Relaxed point defects in GdIr2Si2 (I4/mmm)

Each is one defect in a periodic cell, named by the atoms that it adds and removes. Nearby atoms may have rearranged, and its site needn't be the most stable one. Unless it was free, the lattice is the bulk crystal's, which may come from another functional.

One interstitial H atom (Gd4HIr8Si8, net moment 0.1 μB), relaxed in r2SCAN with the lattice free:
21
Lattice="4.0743 4.0816 0 -8.1485 0 0 -20.3713 0 10.0147" pbc="T T T"
Gd -4.004 4.049 0.026
Gd -0.023 4.049 0.026
Si -6.088 2.01 1.24
Si -2.014 2.007 1.24
Ir -8.125 2.008 2.506
Ir -4.051 2.008 2.506
Ir -6.088 4.049 2.503
Ir -2.014 4.049 2.51
Si -8.121 4.049 3.773
Si -4.054 4.049 3.773
Gd -14.236 1.989 5.013
Gd -10.162 2.028 5.013
Si -16.274 4.049 6.222
Si -12.199 4.049 6.222
Ir -20.348 2.008 7.514
Ir -16.274 2.008 7.514
Ir -18.311 4.049 7.519
Ir -14.236 4.049 7.47
Si -18.311 1.937 8.779
Si -22.385 2.079 8.779
H -18.311 4.049 9.229
